Relaxed structures: SrFI on GeH

In the stack, the two sheets are strained by up to about 3% to share a cell.

The stack (F24Ge30H30I24Sr24), relaxed in r2SCAN+rVV10:
132
Lattice="11.954 0 0 -5.977 17.5933 0 0 0 26.7077" pbc="T T F"
H 7.97 -0.001 7.008
H 1.991 3.516 7.002
H 5.979 3.516 7.008
H 9.961 3.516 7.009
H -0.002 7.035 7.004
H 3.986 7.035 7.003
H 7.969 7.034 7.009
H -1.992 10.553 7.007
H 1.992 10.557 7.003
H 5.977 10.553 7.006
H -3.985 14.069 7.006
H 0.001 14.072 7.007
H 3.984 14.073 7.007
H -1.99 17.589 7.003
H 5.974 17.59 7.005
Ge 1.991 3.512 8.539
Ge 5.977 3.513 8.546
Ge 9.962 3.514 8.548
Ge 0.001 7.03 8.542
Ge 3.983 7.031 8.541
Ge 7.97 7.032 8.548
Ge -1.992 10.552 8.546
Ge 1.994 10.553 8.54
Ge 5.975 10.551 8.545
Ge -3.985 14.067 8.544
Ge -0.001 14.069 8.545
Ge 3.986 14.068 8.545
Ge -5.976 17.588 8.543
Ge -1.993 17.587 8.54
Ge 1.991 17.587 8.547
Ge 1.994 1.177 9.262
Ge 5.973 1.176 9.274
Ge 9.963 1.177 9.276
Ge 0.003 4.699 9.269
Ge 3.982 4.699 9.266
Ge 7.969 4.699 9.276
Ge -1.99 8.215 9.274
Ge 1.992 8.218 9.264
Ge 5.976 8.215 9.274
Ge -3.986 11.732 9.274
Ge 0.002 11.737 9.273
Ge 3.983 11.736 9.272
Ge -1.995 15.253 9.27
Ge 1.993 15.255 9.274
Ge 5.979 15.254 9.272
H 1.995 1.171 10.796
H 5.973 1.175 10.813
H 9.964 1.176 10.816
H 0.007 4.696 10.806
H 3.978 4.696 10.801
H 7.969 4.695 10.817
H -1.991 8.212 10.814
H 1.994 8.22 10.799
H 5.974 8.213 10.814
H -3.984 11.726 10.813
H 0.002 11.734 10.812
H 3.982 11.736 10.809
H -1.996 15.246 10.807
H 5.981 15.248 10.809
H 1.992 15.255 10.814
I 1.802 1.644 13.721
I 7.784 1.637 13.692
I -1.193 4.567 13.703
I 4.802 4.567 13.713
I 1.802 7.491 13.714
I 7.783 7.5 13.69
I -1.187 10.431 13.691
I 4.796 10.427 13.695
I -4.173 13.373 13.692
I 1.804 13.36 13.689
I -1.18 16.304 13.699
I 4.788 16.301 13.694
Sr 4.795 1.637 15.355
Sr 10.768 1.637 15.354
Sr 1.804 4.568 15.357
Sr 7.782 4.568 15.353
Sr -1.186 7.5 15.353
Sr 4.794 7.5 15.354
Sr 1.804 10.434 15.353
Sr 7.782 10.432 15.352
Sr -1.184 13.365 15.352
Sr 4.793 13.365 15.352
Sr -4.173 16.297 15.354
Sr 1.804 16.298 15.352
F 0.309 0.169 16.709
F 3.298 0.169 16.708
F 6.287 0.17 16.708
F 9.275 0.169 16.707
F 0.309 3.103 16.709
F 3.299 3.103 16.709
F 6.288 3.101 16.71
F 9.275 3.102 16.71
F 0.31 6.033 16.709
F 3.3 6.033 16.708
F 6.288 6.034 16.708
F 9.276 6.034 16.707
F -2.679 8.967 16.707
F 0.309 8.967 16.707
F 3.298 8.967 16.707
F 6.287 8.966 16.707
F -2.679 11.899 16.707
F 0.31 11.899 16.708
F 3.299 11.899 16.708
F 6.287 11.899 16.707
F -2.678 14.83 16.707
F 0.311 14.829 16.707
F 3.299 14.829 16.707
F 6.287 14.83 16.707
Sr 1.804 1.637 18.062
Sr 7.781 1.636 18.063
Sr -1.185 4.568 18.063
Sr 4.793 4.568 18.062
Sr 1.804 7.5 18.062
Sr 7.781 7.5 18.063
Sr -1.184 10.433 18.063
Sr 4.793 10.433 18.063
Sr -4.173 13.365 18.063
Sr 1.804 13.365 18.063
Sr -1.184 16.297 18.062
Sr 4.793 16.297 18.063
I 4.793 1.636 19.718
I 10.77 1.636 19.719
I 1.804 4.569 19.718
I 7.781 4.569 19.719
I -1.184 7.501 19.718
I 4.793 7.501 19.718
I 1.805 10.433 19.718
I 7.782 10.433 19.718
I -1.184 13.365 19.718
I 4.793 13.365 19.718
I -4.173 16.297 19.718
I 1.804 16.297 19.718
